Relaxed surfaces of Hf3Zr6O (Cmc21)

Miller indices refer to the conventional cell with roughly a = 9.7 Å, b = 16.9 Å, c = 5.2 Å. A slab's termination, or an adsorbate's site, needn't be the most stable one. Unless it was free, the lattice is the bulk crystal's, which may come from another functional.

A (061) slab (18 Hf, 6 O and 36 Zr atoms), relaxed in RPBE with the first 21 atoms held:
60
Lattice="9.782 0 0 4.891 17.7556 0 0 0 21.4167" pbc="T T F"
O 9.782 1.642 6.531
Zr 9.782 3.634 7.279
O 9.782 11.087 7.265
Zr 3.277 3.649 7.441
Zr 6.505 3.649 7.441
Hf 4.891 9.502 7.379
Hf 8.148 9.575 7.428
Hf 11.416 9.575 7.428
Zr 6.511 15.485 7.372
Zr 9.782 15.481 7.443
Zr 13.053 15.485 7.372
Hf 1.602 0.927 7.638
Hf 8.18 0.927 7.638
Hf 4.891 0.935 7.736
Zr 3.28 6.875 7.725
Zr 6.502 6.875 7.725
Zr 9.782 6.913 7.715
Zr 4.891 12.754 7.724
Zr 8.208 12.761 7.767
Zr 11.356 12.761 7.767
O 4.891 14.773 8.738
Hf 1.645 4.981 9.703
Hf 8.137 4.981 9.703
Zr 3.282 10.912 9.691
Zr 6.5 10.912 9.691
Zr 9.782 10.882 9.746
Zr 8.177 16.777 9.708
Zr 11.387 16.777 9.708
Zr 4.891 16.86 9.708
Hf 4.891 4.954 9.77
O 9.782 6.559 9.936
Zr 3.269 2.243 10.195
Zr 6.513 2.243 10.195
Zr 9.782 2.305 10.159
Zr 4.891 8.168 10.16
Zr 8.172 8.196 10.24
Zr 11.392 8.196 10.24
Hf 6.504 14.083 10.202
Hf 9.782 14.081 10.224
Hf 13.06 14.083 10.202
O 4.891 10.208 11.208
Hf 4.891 0.312 12.145
Hf 1.577 0.396 12.143
Hf 8.205 0.396 12.143
Zr 3.301 6.288 12.14
Zr 6.481 6.288 12.14
Zr 8.188 12.128 12.15
Zr 11.376 12.128 12.15
Zr 9.782 6.229 12.174
Zr 4.891 12.232 12.176
Zr 1.627 3.563 12.485
Zr 4.891 3.567 12.541
Zr 8.155 3.563 12.485
Hf 3.266 9.507 12.529
Hf 6.516 9.507 12.529
Zr 8.142 15.425 12.526
Zr 11.422 15.425 12.526
Zr 4.891 15.481 12.524
O 9.782 1.945 12.627
Hf 9.782 9.491 12.592

A (061) slab (18 Hf, 6 O and 36 Zr atoms), relaxed in RPBE with the first 39 atoms held:
60
Lattice="9.782 0 0 4.891 17.7556 0 0 0 21.4167" pbc="T T F"
O 9.782 1.946 6.275
Zr 1.626 3.56 6.422
Zr 4.891 3.575 6.408
Zr 8.156 3.56 6.422
Hf 3.251 9.498 6.38
Hf 6.531 9.498 6.38
Hf 9.782 9.498 6.355
Zr 8.147 15.421 6.405
Zr 11.417 15.421 6.405
Zr 4.891 15.468 6.399
Hf 4.891 0.342 6.749
Hf 1.58 0.402 6.747
Hf 8.202 0.402 6.747
Zr 9.782 6.265 6.718
Zr 4.891 12.238 6.731
Zr 3.296 6.295 6.759
Zr 6.486 6.295 6.759
Zr 8.188 12.149 6.763
Zr 11.376 12.149 6.763
O 4.891 10.199 7.69
Zr 4.891 8.158 8.738
Hf 9.782 14.086 8.744
Zr 3.272 2.243 8.759
Zr 6.51 2.243 8.759
Zr 9.782 2.272 8.76
Zr 8.164 8.182 8.75
Zr 11.4 8.182 8.75
Hf 6.522 14.072 8.756
Hf 13.042 14.072 8.756
O 9.782 6.557 8.964
Hf 1.631 4.981 9.147
Hf 8.151 4.981 9.147
Hf 4.891 4.979 9.165
Zr 3.273 10.91 9.174
Zr 6.509 10.91 9.174
Zr 9.782 10.887 9.16
Zr 4.891 16.842 9.176
Zr 8.163 16.825 9.152
Zr 11.401 16.825 9.152
O 4.891 14.758 10.196
Hf 4.891 0.934 11.181
Zr 3.28 6.874 11.192
Zr 6.502 6.874 11.192
Zr 9.782 6.913 11.202
Zr 4.891 12.746 11.199
Zr 8.208 12.759 11.151
Zr 11.356 12.759 11.151
Hf 1.603 0.927 11.279
Hf 8.179 0.927 11.279
Zr 3.278 3.649 11.476
Zr 6.504 3.649 11.476
Hf 4.891 9.498 11.538
Hf 8.148 9.574 11.489
Hf 11.416 9.574 11.489
Zr 6.513 15.484 11.547
Zr 9.782 15.479 11.475
Zr 13.051 15.484 11.547
Zr 9.782 3.634 11.637
O 9.782 11.084 11.653
O 9.782 1.64 12.386

A (061) slab with N added as an adsorbate (18 Hf, 1 N, 6 O and 36 Zr atoms), relaxed in RPBE with the first 39 atoms held:
61
Lattice="9.782 0 0 4.891 17.7556 0 0 0 21.4167" pbc="T T F"
O 9.782 1.946 6.275
Zr 1.626 3.56 6.422
Zr 4.891 3.575 6.408
Zr 8.156 3.56 6.422
Hf 3.251 9.498 6.38
Hf 6.531 9.498 6.38
Hf 9.782 9.498 6.355
Zr 8.147 15.421 6.405
Zr 11.417 15.421 6.405
Zr 4.891 15.468 6.399
Hf 4.891 0.342 6.749
Hf 1.58 0.402 6.747
Hf 8.202 0.402 6.747
Zr 9.782 6.265 6.718
Zr 4.891 12.238 6.731
Zr 3.296 6.295 6.759
Zr 6.486 6.295 6.759
Zr 8.188 12.149 6.763
Zr 11.376 12.149 6.763
O 4.891 10.199 7.69
Zr 4.891 8.158 8.738
Hf 9.782 14.086 8.744
Zr 3.272 2.243 8.759
Zr 6.51 2.243 8.759
Zr 9.782 2.272 8.76
Zr 8.164 8.182 8.75
Zr 11.4 8.182 8.75
Hf 6.522 14.072 8.756
Hf 13.042 14.072 8.756
O 9.782 6.557 8.964
Hf 1.631 4.981 9.147
Hf 8.151 4.981 9.147
Hf 4.891 4.979 9.165
Zr 3.273 10.91 9.174
Zr 6.509 10.91 9.174
Zr 9.782 10.887 9.16
Zr 4.891 16.842 9.176
Zr 8.163 16.825 9.152
Zr 11.401 16.825 9.152
O 4.894 14.751 10.208
Zr 11.37 12.745 11.149
Hf 4.795 0.856 11.232
Zr 3.279 6.867 11.192
Zr 6.499 6.864 11.195
Zr 9.783 6.905 11.201
Zr 4.885 12.741 11.2
Zr 8.218 12.754 11.151
Hf 1.654 0.857 11.326
Hf 8.196 0.925 11.289
Zr 6.506 3.643 11.469
Zr 3.295 3.656 11.464
Hf 4.891 9.491 11.537
Hf 8.144 9.569 11.485
Hf 11.413 9.567 11.487
Zr 6.546 15.534 11.522
Zr 9.743 15.506 11.532
Zr 13.036 15.477 11.55
Zr 9.804 3.611 11.633
O 9.781 11.076 11.649
N 8.149 17.078 11.616
O 9.794 1.63 12.395

A (061) slab with N added as an adsorbate (18 Hf, 1 N, 6 O and 36 Zr atoms), relaxed in RPBE with the first 21 atoms held:
61
Lattice="9.782 0 0 4.891 17.7556 0 0 0 21.4167" pbc="T T F"
O 9.782 1.642 6.531
Zr 9.782 3.634 7.279
O 9.782 11.087 7.265
Zr 3.277 3.649 7.441
Zr 6.505 3.649 7.441
Hf 4.891 9.502 7.379
Hf 8.148 9.575 7.428
Hf 11.416 9.575 7.428
Zr 6.511 15.485 7.372
Zr 9.782 15.481 7.443
Zr 13.053 15.485 7.372
Hf 1.602 0.927 7.638
Hf 8.18 0.927 7.638
Hf 4.891 0.935 7.736
Zr 3.28 6.875 7.725
Zr 6.502 6.875 7.725
Zr 9.782 6.913 7.715
Zr 4.891 12.754 7.724
Zr 8.208 12.761 7.767
Zr 11.356 12.761 7.767
O 4.891 14.773 8.738
Hf 1.648 4.981 9.733
Hf 8.142 4.954 9.7
Zr 3.279 10.922 9.7
Zr 6.502 10.897 9.696
Zr 8.18 16.771 9.703
Zr 11.385 16.775 9.707
Zr 4.896 16.859 9.708
Hf 4.889 4.953 9.774
Zr 9.78 10.873 9.751
O 9.78 6.552 9.944
Zr 3.269 2.236 10.187
Zr 6.506 2.241 10.198
Zr 9.795 2.297 10.164
Zr 8.14 8.149 10.2
Zr 4.86 8.17 10.173
Zr 11.393 8.208 10.234
Hf 6.502 14.079 10.202
Hf 9.792 14.078 10.225
Hf 13.065 14.09 10.211
O 4.888 10.214 11.233
Hf 8.208 0.4 12.147
Zr 8.184 12.145 12.136
Hf 4.891 0.31 12.152
Hf 1.579 0.398 12.15
Zr 3.302 6.294 12.181
Zr 6.568 6.321 12.188
Zr 9.682 6.318 12.176
Zr 11.393 12.145 12.158
Zr 4.89 12.24 12.186
Zr 1.64 3.557 12.487
Zr 4.881 3.557 12.534
Zr 8.167 3.57 12.487
Hf 6.534 9.429 12.511
Hf 3.244 9.523 12.536
Zr 8.138 15.427 12.52
Zr 11.422 15.433 12.527
Zr 4.893 15.49 12.534
O 9.784 1.948 12.628
N 8.132 7.948 12.638
Hf 9.716 9.452 12.6

A (331) slab (18 Hf, 6 O and 36 Zr atoms), relaxed in RPBE with the first 20 atoms held:
60
Lattice="9.8065 0 0 4.8788 17.7455 0 0 0 21.4296" pbc="T T F"
O 9.809 5.293 9.983
Hf 3.294 3.238 11.022
Zr 6.543 3.236 11.022
Zr 9.839 3.229 11.005
Zr 8.186 9.129 11.007
Zr 11.453 9.134 11.024
Hf 4.905 9.163 11.017
Hf 6.532 15.078 11.017
Zr 9.807 15.076 11.006
Zr 13.085 15.078 11.027
O 4.926 13.482 11.239
Zr 0.017 0.039 11.433
Zr 3.312 0.057 11.43
Hf 6.562 0.057 11.432
Zr 1.649 5.983 11.437
Zr 4.927 5.963 11.447
Hf 8.203 5.974 11.443
Zr 3.281 11.879 11.415
Zr 6.548 11.862 11.42
Hf 9.829 11.889 11.442
O 9.792 0.642 7.798
O 4.948 8.934 8.541
Zr 4.938 16.412 8.516
Zr 1.653 4.59 8.632
Zr 8.18 4.572 8.635
Zr 9.793 10.534 8.6
Hf 4.896 4.58 8.728
Zr 3.268 10.479 8.666
Hf 6.534 10.466 8.69
Hf 8.17 16.396 8.716
Zr 11.43 16.374 8.708
Zr 1.646 1.39 8.875
Hf 8.227 1.365 8.933
Zr 4.948 1.351 9.011
Zr 3.339 7.302 8.999
Zr 6.513 7.277 9.035
Hf 9.815 7.302 9.01
Zr 4.883 13.141 8.99
Zr 8.21 13.166 9.012
Hf 11.409 13.167 9.044
O 9.815 9.855 12.461
Hf 1.608 1.902 13.411
Zr 4.905 1.968 13.436
Hf 3.318 7.916 13.389
Zr 6.507 7.898 13.393
Zr 8.212 13.748 13.418
Hf 4.918 13.79 13.438
Zr 11.427 13.754 13.442
Zr 8.258 1.901 13.459
Zr 9.835 7.836 13.462
Hf 6.58 4.646 13.738
Hf 9.836 16.451 13.75
Zr 9.812 4.591 13.798
Zr 3.285 4.651 13.771
Zr 4.929 10.565 13.836
Hf 8.193 10.557 13.787
Zr 11.444 10.559 13.842
Zr 6.557 16.47 13.75
Zr 13.089 16.481 13.771
O 9.877 0.325 13.9

A (331) slab (18 Hf, 6 O and 36 Zr atoms), relaxed in RPBE with the first 21 atoms held:
60
Lattice="9.8065 0 0 4.8788 17.7455 0 0 0 21.4296" pbc="T T F"
O 9.792 0.642 6.548
O 4.948 8.934 7.291
Zr 4.938 16.412 7.266
Zr 1.653 4.59 7.382
Zr 8.18 4.572 7.385
Zr 3.268 10.479 7.416
Hf 6.534 10.466 7.44
Zr 9.793 10.534 7.35
Hf 4.896 4.58 7.478
Hf 8.17 16.396 7.466
Zr 11.43 16.374 7.458
Zr 1.646 1.39 7.625
Hf 8.227 1.365 7.683
Zr 3.339 7.302 7.749
Zr 4.883 13.141 7.74
Zr 4.948 1.351 7.761
Zr 6.513 7.277 7.785
Hf 9.815 7.302 7.76
Zr 8.21 13.166 7.762
Hf 11.409 13.167 7.794
O 9.809 5.293 8.733
Zr 9.812 3.207 9.714
Hf 3.29 3.261 9.742
Zr 6.517 3.277 9.724
Zr 8.196 9.139 9.711
Zr 11.439 9.146 9.708
Hf 6.554 15.067 9.706
Zr 13.066 15.088 9.703
Hf 4.905 9.176 9.763
Zr 9.808 15.11 9.766
O 4.935 13.482 9.957
Zr 0.096 0 10.187
Zr 3.354 0.072 10.215
Hf 6.608 0.08 10.207
Zr 1.635 5.948 10.239
Zr 4.919 5.97 10.25
Hf 8.219 5.973 10.234
Zr 6.555 11.842 10.243
Hf 9.838 11.884 10.17
Zr 3.312 11.843 10.253
O 9.823 9.85 11.189
Hf 1.613 1.911 12.142
Hf 3.32 7.945 12.121
Zr 6.508 7.923 12.134
Hf 4.929 13.827 12.15
Zr 8.272 1.899 12.185
Zr 4.902 1.996 12.178
Zr 9.841 7.841 12.189
Zr 8.236 13.757 12.15
Zr 11.44 13.762 12.165
Hf 6.597 4.642 12.5
Zr 3.303 4.652 12.546
Hf 8.22 10.551 12.532
Zr 6.612 16.471 12.488
Hf 9.881 16.463 12.522
Zr 13.131 16.48 12.506
O 0.099 0.32 12.636
Zr 9.817 4.57 12.555
Zr 11.439 10.549 12.58
Zr 4.946 10.58 12.617

A (331) slab with N added as an adsorbate (18 Hf, 1 N, 6 O and 36 Zr atoms), relaxed in RPBE with the first 21 atoms held:
61
Lattice="9.8065 0 0 4.8788 17.7455 0 0 0 21.4296" pbc="T T F"
O 9.792 0.642 6.548
O 4.948 8.934 7.291
Zr 4.938 16.412 7.266
Zr 1.653 4.59 7.382
Zr 8.18 4.572 7.385
Zr 3.268 10.479 7.416
Hf 6.534 10.466 7.44
Zr 9.793 10.534 7.35
Hf 4.896 4.58 7.478
Hf 8.17 16.396 7.466
Zr 11.43 16.374 7.458
Zr 1.646 1.39 7.625
Hf 8.227 1.365 7.683
Zr 3.339 7.302 7.749
Zr 4.883 13.141 7.74
Zr 4.948 1.351 7.761
Zr 6.513 7.277 7.785
Hf 9.815 7.302 7.76
Zr 8.21 13.166 7.762
Hf 11.409 13.167 7.794
O 9.809 5.293 8.733
Zr 9.814 3.202 9.707
Hf 3.294 3.267 9.743
Zr 6.51 3.296 9.742
Zr 8.205 9.142 9.718
Zr 11.446 9.137 9.724
Hf 6.553 15.068 9.707
Zr 13.063 15.094 9.705
Hf 4.901 9.191 9.768
Zr 9.806 15.111 9.767
O 4.93 13.487 9.955
Zr 3.327 0.079 10.212
Hf 6.591 0.097 10.211
Zr 4.895 6.018 10.205
Hf 8.212 5.96 10.237
Zr 6.561 11.849 10.249
Zr 3.307 11.857 10.25
Hf 9.844 11.881 10.174
Zr 4.949 17.74 10.189
Zr 11.432 5.939 10.252
O 9.833 9.84 11.205
Hf 1.582 1.909 12.13
Hf 4.923 13.833 12.149
Zr 8.271 1.91 12.178
Zr 4.88 1.998 12.181
Hf 3.402 7.842 12.196
Zr 9.841 7.824 12.209
Zr 6.474 7.866 12.179
Zr 8.225 13.757 12.15
Zr 11.431 13.767 12.167
Hf 8.24 10.554 12.539
Zr 6.592 16.469 12.491
Hf 9.86 16.47 12.519
Zr 13.107 16.484 12.509
O 9.886 0.312 12.64
Zr 9.784 4.557 12.563
Zr 3.327 4.707 12.582
Hf 6.5 4.74 12.551
N 4.928 6.267 12.626
Zr 11.457 10.546 12.576
Zr 4.949 10.586 12.595

A (331) slab with N added as an adsorbate (18 Hf, 1 N, 6 O and 36 Zr atoms), relaxed in RPBE with the first 39 atoms held:
61
Lattice="9.8065 0 0 4.8788 17.7455 0 0 0 21.4296" pbc="T T F"
O 9.877 0.325 6.279
Zr 4.929 10.565 6.343
Zr 11.444 10.559 6.338
Hf 6.58 4.646 6.441
Zr 9.812 4.591 6.382
Zr 3.285 4.651 6.409
Hf 8.193 10.557 6.392
Zr 6.557 16.47 6.429
Hf 9.836 16.451 6.43
Zr 13.089 16.481 6.408
Zr 8.258 1.901 6.721
Zr 4.905 1.968 6.744
Zr 9.835 7.836 6.718
Hf 4.918 13.79 6.742
Zr 11.427 13.754 6.737
Hf 1.608 1.902 6.768
Hf 3.318 7.916 6.79
Zr 6.507 7.898 6.786
Zr 8.212 13.748 6.762
O 9.815 9.855 7.718
Zr 0.017 0.039 8.746
Zr 3.312 0.057 8.75
Hf 6.562 0.057 8.748
Zr 1.649 5.983 8.742
Zr 4.927 5.963 8.733
Hf 8.203 5.974 8.737
Hf 9.829 11.889 8.737
Zr 3.281 11.879 8.765
Zr 6.548 11.862 8.76
O 4.926 13.482 8.941
Hf 3.294 3.238 9.158
Zr 6.543 3.236 9.157
Zr 9.839 3.229 9.174
Zr 8.186 9.129 9.173
Zr 11.453 9.134 9.156
Hf 4.905 9.163 9.162
Hf 6.532 15.078 9.163
Zr 9.807 15.076 9.174
Zr 13.085 15.078 9.152
O 9.816 5.302 10.212
Zr 6.518 7.289 11.148
Zr 4.91 1.377 11.187
Zr 3.344 7.315 11.183
Hf 9.821 7.308 11.174
Zr 4.815 13.228 11.19
Zr 8.229 13.173 11.194
Hf 11.498 13.233 11.181
Zr 1.643 1.395 11.284
Hf 8.201 1.379 11.285
Hf 4.903 4.59 11.45
Zr 1.662 4.589 11.545
Zr 8.182 4.582 11.549
Zr 3.276 10.492 11.506
Hf 6.55 10.471 11.48
Hf 8.172 16.402 11.46
Zr 11.462 16.356 11.497
O 4.953 8.953 11.633
Zr 9.8 10.543 11.57
N 13.046 14.779 11.6
Zr 4.784 16.368 11.715
O 9.809 0.625 12.348

A (331) slab with N added as an adsorbate (18 Hf, 1 N, 6 O and 36 Zr atoms), relaxed in RPBE with the first 21 atoms held:
61
Lattice="9.8065 0 0 4.8788 17.7455 0 0 0 21.4296" pbc="T T F"
O 9.792 0.642 6.548
O 4.948 8.934 7.291
Zr 4.938 16.412 7.266
Zr 1.653 4.59 7.382
Zr 8.18 4.572 7.385
Zr 3.268 10.479 7.416
Hf 6.534 10.466 7.44
Zr 9.793 10.534 7.35
Hf 4.896 4.58 7.478
Hf 8.17 16.396 7.466
Zr 11.43 16.374 7.458
Zr 1.646 1.39 7.625
Hf 8.227 1.365 7.683
Zr 3.339 7.302 7.749
Zr 4.883 13.141 7.74
Zr 4.948 1.351 7.761
Zr 6.513 7.277 7.785
Hf 9.815 7.302 7.76
Zr 8.21 13.166 7.762
Hf 11.409 13.167 7.794
O 9.809 5.293 8.733
Zr 9.821 3.216 9.723
Hf 3.292 3.28 9.744
Zr 6.512 3.263 9.742
Zr 8.177 9.125 9.733
Zr 11.426 9.159 9.699
Hf 6.555 15.076 9.706
Zr 13.074 15.091 9.704
Hf 4.89 9.163 9.78
Zr 9.802 15.108 9.766
O 4.938 13.484 9.957
Zr 0.103 0.013 10.186
Zr 3.366 0.088 10.216
Hf 6.615 0.069 10.211
Zr 4.97 5.969 10.231
Zr 11.422 5.983 10.204
Zr 6.554 11.844 10.232
Hf 9.831 11.877 10.171
Hf 8.221 5.958 10.258
Zr 3.312 11.851 10.251
O 9.813 9.836 11.213
Hf 1.608 1.925 12.149
Zr 8.238 13.743 12.149
Hf 4.931 13.828 12.149
Zr 8.256 1.902 12.17
Zr 4.947 1.976 12.188
Zr 9.954 7.807 12.207
Hf 3.217 7.855 12.192
Zr 6.48 7.892 12.173
Zr 11.444 13.768 12.157
Hf 6.603 4.622 12.519
Hf 8.195 10.542 12.527
Zr 6.619 16.476 12.482
Hf 9.878 16.452 12.521
Zr 13.145 16.481 12.508
O 0.109 0.334 12.634
Zr 3.291 4.711 12.56
Zr 9.901 4.652 12.575
N 11.517 6.249 12.601
Zr 4.94 10.57 12.608
Zr 11.448 10.556 12.568
